Relaxed structures: Cmcm CaAg(001) on F-43m BAs(111)B

5 cells of CaAg(001) on 12 of BAs(111)B, with [510] along [1-21]; the film is strained by +3.9% and +1.9% in the plane and −2.9% along its normal. The learned potential PET-MAD placed the film on the substrate, for up to three pairs of terminations. DFT then relaxed up to 6 Å on each side of the interface, with the rest of the substrate held and the rest of the film rigid, and the same atoms of each slab alone.

The interface (25 Ag, 96 As, 96 B and 25 Ca atoms), relaxed in r2SCAN+rVV10:
242
Lattice="0 11.7097 0 -10.1409 -5.8548 0 0 0 44.8" pbc="T T F"
B -8.447 -4.798 6.986
B -10.07 -1.989 6.985
B -6.825 -1.984 6.987
B -5.067 1.057 6.986
B -6.69 3.866 6.985
B -3.445 3.871 6.987
B -1.687 6.912 6.986
B -3.31 9.72 6.985
B -0.064 9.726 6.987
As -8.448 -0.839 7.127
As -1.688 -0.839 7.127
As -10.026 1.893 7.126
As -6.873 1.886 7.129
As -3.265 1.893 7.126
As -0.113 1.885 7.129
As -5.068 5.016 7.127
As -6.646 7.748 7.126
As -3.493 7.74 7.129
As -5.067 -0.972 7.188
As -8.447 4.883 7.188
As -1.687 4.883 7.188
B -8.447 -0.965 9.275
B -5.067 -0.973 9.333
B -1.687 -0.965 9.275
B -10.131 1.949 9.277
B -6.765 1.949 9.276
B -3.371 1.949 9.277
B -0.004 1.949 9.276
B -8.447 4.881 9.333
B -5.067 4.89 9.275
B -1.687 4.881 9.333
B -6.751 7.804 9.277
B -3.385 7.804 9.276
As -8.448 -2.924 9.968
As -10.134 0.005 9.982
As -6.761 0.005 9.982
As -3.373 0.005 9.982
As -0.001 0.005 9.982
As -8.448 2.926 9.982
As -5.068 2.931 9.968
As -1.688 2.926 9.982
As -6.753 5.86 9.982
As -3.381 5.86 9.982
As -5.068 8.781 9.982
As -1.687 8.786 9.968
B -8.451 -2.927 12.04
B -5.07 -2.927 12.04
B -6.761 0 12.04
B -3.38 0 12.04
B 0 0 12.04
B -8.451 2.927 12.04
B -5.07 2.927 12.04
B -1.69 2.927 12.04
B -6.761 5.855 12.04
B -3.38 5.855 12.04
B 0 5.855 12.04
B -1.69 8.782 12.04
As -8.451 -4.879 12.729
As -6.761 -1.952 12.729
As -3.38 -1.952 12.729
As -8.451 0.976 12.729
As -5.07 0.976 12.729
As -1.69 0.976 12.729
As -6.761 3.903 12.729
As -3.38 3.903 12.729
As 0 3.903 12.729
As -5.07 6.831 12.729
As -1.69 6.831 12.729
As 0 9.758 12.729
B -8.451 -4.879 14.8
B -6.761 -1.952 14.8
B -3.38 -1.952 14.8
B -8.451 0.976 14.8
B -5.07 0.976 14.8
B -1.69 0.976 14.8
B -6.761 3.903 14.8
B -3.38 3.903 14.8
B 0 3.903 14.8
B -5.07 6.831 14.8
B -1.69 6.831 14.8
B 0 9.758 14.8
As -6.761 -3.903 15.489
As -8.451 -0.976 15.489
As -5.07 -0.976 15.489
As -1.69 -0.976 15.489
As -6.761 1.952 15.489
As -3.38 1.952 15.489
As 0 1.952 15.489
As -8.451 4.879 15.489
As -5.07 4.879 15.489
As -1.69 4.879 15.489
As -3.38 7.807 15.489
As 0 7.807 15.489
B -6.761 -3.903 17.559
B -8.451 -0.976 17.559
B -5.07 -0.976 17.559
B -1.69 -0.976 17.559
B -6.761 1.952 17.559
B -3.38 1.952 17.559
B 0 1.952 17.559
B -8.451 4.879 17.559
B -5.07 4.879 17.559
B -1.69 4.879 17.559
B -3.38 7.807 17.559
B 0 7.806 17.559
As -8.451 -2.927 18.25
As -5.07 -2.927 18.25
As -6.761 0 18.25
As -3.38 0 18.25
As 0 0 18.25
As -8.451 2.927 18.25
As -5.07 2.927 18.25
As -1.69 2.927 18.25
As -6.761 5.855 18.25
As -3.38 5.855 18.25
As 0 5.855 18.25
As -1.69 8.782 18.25
B -8.451 -2.927 20.319
B -5.07 -2.927 20.319
B -6.761 0 20.319
B -3.38 0 20.319
B 0 0 20.319
B -8.451 2.927 20.319
B -5.07 2.927 20.319
B -1.69 2.927 20.319
B -6.761 5.855 20.319
B -3.38 5.855 20.319
B 0 5.855 20.319
B -1.69 8.782 20.319
As -8.451 -4.879 21.009
As -6.761 -1.952 21.009
As -3.38 -1.952 21.009
As -8.451 0.976 21.009
As -5.07 0.976 21.009
As -1.69 0.976 21.009
As -6.761 3.903 21.009
As -3.38 3.903 21.009
As 0 3.903 21.009
As -5.07 6.831 21.009
As -1.69 6.831 21.009
As 0 9.758 21.009
B -8.454 -4.871 23.056
B -6.763 -1.951 23.089
B -3.386 -1.952 23.073
B -8.464 0.961 23.098
B -5.067 0.977 23.064
B -1.69 0.972 23.075
B -6.759 3.901 23.053
B -3.367 3.904 23.084
B 0 3.906 23.087
B -5.068 6.826 23.079
B -1.688 6.831 23.097
B -0.012 9.75 23.076
As -6.769 1.947 23.715
As -8.457 4.882 23.689
As -8.453 -0.997 23.822
As -5.072 -0.967 23.757
As -1.701 -0.98 23.766
As -3.375 1.953 23.761
As -0.001 1.955 23.756
As -5.066 4.87 23.754
As -1.68 4.885 23.8
As -6.76 7.795 23.758
As -3.38 7.806 23.772
As -0.003 7.81 23.827
B -6.768 1.939 25.745
B -8.461 4.908 25.702
B -5.066 -0.951 25.811
B -1.711 -0.961 25.827
B -3.373 1.935 25.831
B -0.013 1.927 25.81
B -5.066 4.851 25.832
B -6.745 7.787 25.824
B -3.416 7.803 25.833
B -8.447 -0.988 25.931
B -1.677 4.885 25.888
B -0.009 7.8 25.955
As -5.086 -2.891 26.532
As -5.099 2.883 26.472
As -8.383 3.013 26.477
As -10.118 5.835 26.491
As -6.772 5.798 26.476
As -8.446 -3.044 26.6
As -6.724 0.043 26.552
As -3.402 0.012 26.582
As -1.677 2.913 26.565
As -3.395 5.854 26.576
As -1.761 8.82 26.61
As -10.133 -0.022 26.721
B -7.819 3.64 28.457
B -8.531 -3.634 28.704
B -2.199 8.914 28.713
Ag -6.471 1.885 28.794
Ca -3.611 3.64 28.791
Ag -8.51 5.729 28.805
Ag -4.264 -1.755 28.91
Ca -7.933 -1.095 28.898
Ca -1.599 -0.121 28.908
Ca -9.939 2.167 28.913
Ca -5.862 7.263 28.896
Ag -0.509 2.939 29.029
Ag -2.684 6.705 29.033
Ca -6.947 4.03 31.029
Ag -5.988 -2.348 31.13
Ag -10.015 4.559 31.136
Ca -8.858 -4.062 31.236
Ca -4.842 0.54 31.153
Ag -8.036 1.02 31.161
Ag -2.059 2.198 31.211
Ca -0.856 5.189 31.213
Ag -4.07 5.697 31.203
Ca -2.745 8.788 31.244
Ag -4.553 -1.631 33.447
Ca -7.771 -1.107 33.446
Ca -1.687 0.064 33.446
Ag -6.581 1.882 33.447
Ca -9.8 2.406 33.446
Ag -0.497 3.053 33.447
Ca -3.715 3.576 33.446
Ag -8.609 5.395 33.447
Ag -2.525 6.566 33.447
Ca -5.743 7.089 33.446
Ca -8.914 -4.135 35.688
Ag -6.065 -2.478 35.699
Ca -4.857 0.549 35.688
Ag -8.093 1.035 35.699
Ag -2.009 2.206 35.699
Ca -6.885 4.062 35.688
Ag -10.121 4.548 35.699
Ca -0.801 5.233 35.688
Ag -4.037 5.719 35.699
Ca -2.829 8.746 35.688
Ag -4.476 -1.57 37.865
Ca -7.706 -1.088 37.857
Ca -1.621 0.083 37.857
Ag -6.504 1.942 37.865
Ca -9.734 2.424 37.857
Ag -0.419 3.113 37.865
Ca -3.649 3.595 37.857
Ag -8.532 5.455 37.865
Ag -2.447 6.626 37.865
Ca -5.678 7.108 37.857

The strained slab of Cmcm CaAg(001) alone (25 Ag and 25 Ca atoms), relaxed in r2SCAN+rVV10:
50
Lattice="0 11.7097 0 -10.1409 -5.8548 0 0 0 22.4" pbc="T T F"
Ag -4.489 -1.592 6.777
Ca -7.712 -1.101 6.772
Ca -1.627 0.07 6.772
Ag -6.517 1.921 6.777
Ca -9.74 2.412 6.772
Ag -0.432 3.092 6.777
Ca -3.655 3.583 6.772
Ag -8.545 5.434 6.777
Ag -2.461 6.605 6.777
Ca -5.683 7.096 6.772
Ag -6.068 -2.486 8.927
Ag -8.096 1.027 8.927
Ag -2.011 2.198 8.927
Ag -10.124 4.54 8.927
Ag -4.04 5.711 8.927
Ca -8.924 -4.154 8.968
Ca -4.868 0.529 8.968
Ca -6.896 4.042 8.968
Ca -0.811 5.213 8.968
Ca -2.84 8.726 8.968
Ag -4.558 -1.649 11.201
Ca -7.777 -1.125 11.2
Ca -1.692 0.046 11.2
Ag -6.586 1.864 11.201
Ca -9.805 2.388 11.2
Ag -0.502 3.035 11.201
Ca -3.72 3.559 11.2
Ag -8.614 5.377 11.201
Ag -2.53 6.548 11.201
Ca -5.748 7.072 11.2
Ca -8.919 -4.153 13.443
Ca -4.862 0.531 13.443
Ca -6.891 4.044 13.443
Ca -0.806 5.215 13.443
Ca -2.834 8.728 13.443
Ag -6.07 -2.496 13.454
Ag -8.098 1.017 13.454
Ag -2.014 2.188 13.454
Ag -10.127 4.53 13.454
Ag -4.042 5.701 13.454
Ag -4.481 -1.588 15.62
Ca -7.711 -1.106 15.611
Ca -1.626 0.065 15.611
Ag -6.509 1.925 15.62
Ca -9.739 2.407 15.611
Ag -0.425 3.096 15.62
Ca -3.655 3.578 15.611
Ag -8.537 5.437 15.62
Ag -2.453 6.608 15.62
Ca -5.683 7.09 15.611

The interface (25 Ag, 96 As, 96 B and 25 Ca atoms), relaxed in r2SCAN+rVV10:
242
Lattice="0 11.7097 0 -10.1409 -5.8548 0 0 0 46.08" pbc="T T F"
As -5.043 -2.898 6.624
As -8.424 2.957 6.624
As -1.663 2.957 6.624
B -6.549 -3.782 8.112
B -9.93 2.073 8.112
B -6.967 2.083 8.123
B -3.169 2.073 8.112
B -0.207 2.083 8.123
B -3.587 7.938 8.123
B -5.053 -1.204 8.176
B -8.433 4.651 8.176
B -1.673 4.651 8.176
B -8.432 -0.959 8.407
B -1.672 -0.959 8.407
B -5.052 4.896 8.407
As -10.099 -5.822 8.636
As -8.44 -2.928 8.636
As -6.718 0.033 8.636
As -3.383 0.029 8.635
As -5.059 2.927 8.636
As -6.764 5.884 8.635
As -3.338 5.888 8.636
As -0.003 5.883 8.635
As -1.679 8.782 8.636
As -5.09 -2.916 9.269
As -8.47 2.939 9.269
As -1.709 2.939 9.269
B -10.138 -5.841 10.841
B -6.758 0.014 10.841
B -3.381 0.015 10.839
B -6.762 5.87 10.839
B -3.377 5.869 10.841
B -0.001 5.87 10.839
B -8.453 -2.939 10.858
B -5.073 2.916 10.858
B -1.692 8.77 10.858
B -8.448 2.915 11.188
B -1.687 2.915 11.188
B -5.067 8.77 11.188
As -10.119 -1.923 11.616
As -6.786 -1.936 11.611
As -3.358 -1.923 11.616
As -8.451 0.942 11.619
As -1.691 0.942 11.619
As -5.068 0.97 11.558
As -6.738 3.932 11.616
As -3.405 3.919 11.611
As -8.448 6.825 11.558
As -5.071 6.797 11.619
As -1.688 6.825 11.558
As -0.025 9.773 11.611
B -8.451 -4.879 13.673
B -6.761 -1.952 13.673
B -3.38 -1.952 13.673
B -8.451 0.976 13.673
B -5.07 0.976 13.673
B -1.69 0.976 13.673
B -6.761 3.903 13.673
B -3.38 3.903 13.673
B 0 3.903 13.673
B -5.07 6.831 13.673
B -1.69 6.831 13.673
B 0 9.758 13.673
As -6.761 -3.903 14.363
As -8.451 -0.976 14.363
As -5.07 -0.976 14.363
As -1.69 -0.976 14.363
As -6.761 1.952 14.363
As -3.38 1.952 14.363
As 0 1.952 14.363
As -8.451 4.879 14.363
As -5.07 4.879 14.363
As -1.69 4.879 14.363
As -3.38 7.807 14.363
As 0 7.807 14.363
B -6.761 -3.903 16.433
B -8.451 -0.976 16.433
B -5.07 -0.976 16.433
B -1.69 -0.976 16.433
B -6.761 1.952 16.433
B -3.38 1.952 16.433
B 0 1.952 16.433
B -8.451 4.879 16.433
B -5.07 4.879 16.433
B -1.69 4.879 16.433
B -3.38 7.807 16.433
B 0 7.806 16.433
As -8.451 -2.927 17.123
As -5.07 -2.927 17.123
As -6.761 0 17.123
As -3.38 0 17.123
As 0 0 17.123
As -8.451 2.927 17.123
As -5.07 2.927 17.123
As -1.69 2.927 17.123
As -6.761 5.855 17.123
As -3.38 5.855 17.123
As 0 5.855 17.123
As -1.69 8.782 17.123
B -8.451 -2.927 19.193
B -5.07 -2.927 19.193
B -6.761 0 19.193
B -3.38 0 19.193
B 0 0 19.193
B -8.451 2.927 19.193
B -5.07 2.927 19.193
B -1.69 2.927 19.193
B -6.761 5.855 19.193
B -3.38 5.855 19.193
B 0 5.855 19.193
B -1.69 8.782 19.193
As -8.451 -4.879 19.883
As -6.761 -1.952 19.883
As -3.38 -1.952 19.883
As -8.451 0.976 19.883
As -5.07 0.976 19.883
As -1.69 0.976 19.883
As -6.761 3.903 19.883
As -3.38 3.903 19.883
As 0 3.903 19.883
As -5.07 6.831 19.883
As -1.69 6.831 19.883
As 0 9.758 19.883
B -8.451 -4.879 21.953
B -6.761 -1.952 21.953
B -3.38 -1.952 21.953
B -8.451 0.976 21.953
B -5.07 0.976 21.953
B -1.69 0.976 21.953
B -6.761 3.903 21.953
B -3.38 3.903 21.953
B 0 3.903 21.953
B -5.07 6.831 21.953
B -1.69 6.831 21.953
B 0 9.758 21.953
As -6.761 -3.903 22.643
As -8.451 -0.976 22.643
As -5.07 -0.976 22.643
As -1.69 -0.976 22.643
As -6.761 1.952 22.643
As -3.38 1.952 22.643
As 0 1.952 22.643
As -8.451 4.879 22.643
As -5.07 4.879 22.643
As -1.69 4.879 22.643
As -3.38 7.807 22.643
As 0 7.806 22.643
B -3.383 1.95 24.602
B -6.761 7.805 24.607
B 0 7.808 24.608
B -8.446 -0.972 24.747
B -10.139 -3.91 24.758
B -5.076 -0.974 24.763
B -6.765 1.946 24.764
B -8.455 4.875 24.763
B -5.075 4.881 24.76
B -1.695 4.882 24.755
B -3.385 7.805 24.76
B -1.689 10.727 24.76
As -5.119 -2.952 25.412
As -8.403 -2.943 25.395
As -10.133 0.048 25.394
As -6.765 -0.001 25.445
As -3.377 0.049 25.406
As -8.498 2.896 25.424
As -5.028 2.901 25.409
As -1.733 2.902 25.388
As -6.769 5.909 25.424
As -3.39 5.856 25.425
As -1.648 8.747 25.424
As -0.003 11.699 25.431
B -5.838 -3.362 27.318
B -7.704 -3.324 27.309
B -10.119 0.838 27.31
B -3.364 0.88 27.309
B -9.224 2.467 27.332
B -4.3 2.492 27.312
B -2.425 2.505 27.29
B -6.781 6.752 27.342
B -0.929 8.313 27.344
B -6.768 -0.002 27.494
B -3.405 5.845 27.459
B -0.015 11.693 27.47
As -8.596 -4.855 28.373
As -5.131 0.926 28.381
As -1.575 0.993 28.38
As -3.325 3.994 28.375
As -1.754 6.689 28.367
As -4.991 6.803 28.421
As -0.001 9.837 28.448
As -6.695 -1.862 28.462
As -8.36 0.957 28.483
Ca -9.321 -1.59 29.834
Ca -3.234 -0.398 30.342
Ca -5.213 3.093 30.429
Ag -8.332 3.794 30.541
Ag -4.144 8.242 30.587
Ag -0.219 1.382 30.671
Ag -2.198 4.84 30.655
Ca -6.976 6.727 30.702
Ca -0.903 8.002 30.718
Ag -6.423 0.032 30.757
Ag -8.81 -3.503 32.742
Ag -0.58 5.651 32.739
Ag -4.715 1.042 32.772
Ca -1.861 2.709 32.839
Ag -6.72 4.514 32.757
Ag -2.726 9.331 32.751
Ca -5.877 -1.983 32.879
Ca -7.912 1.555 32.869
Ca -9.901 5.118 32.892
Ca -3.789 6.24 32.914
Ca -9.008 -1.41 35.084
Ca -2.923 -0.239 35.084
Ag -6.107 0.225 35.085
Ag -0.023 1.395 35.085
Ca -4.952 3.274 35.084
Ag -8.136 3.738 35.085
Ag -2.051 4.908 35.085
Ca -6.98 6.787 35.084
Ca -0.895 7.958 35.084
Ag -4.079 8.421 35.085
Ag -8.674 -3.574 37.338
Ca -5.815 -1.935 37.327
Ag -4.618 1.11 37.338
Ca -7.843 1.578 37.327
Ca -1.759 2.749 37.327
Ag -6.646 4.623 37.338
Ca -9.871 5.091 37.327
Ag -0.561 5.794 37.338
Ca -3.787 6.262 37.327
Ag -2.589 9.307 37.338
Ca -9.057 -1.458 39.495
Ca -2.973 -0.287 39.495
Ag -6.198 0.188 39.504
Ag -0.114 1.359 39.504
Ca -5.001 3.226 39.495
Ag -8.226 3.701 39.504
Ag -2.142 4.872 39.504
Ca -7.029 6.739 39.495
Ca -0.944 7.91 39.495
Ag -4.17 8.385 39.504
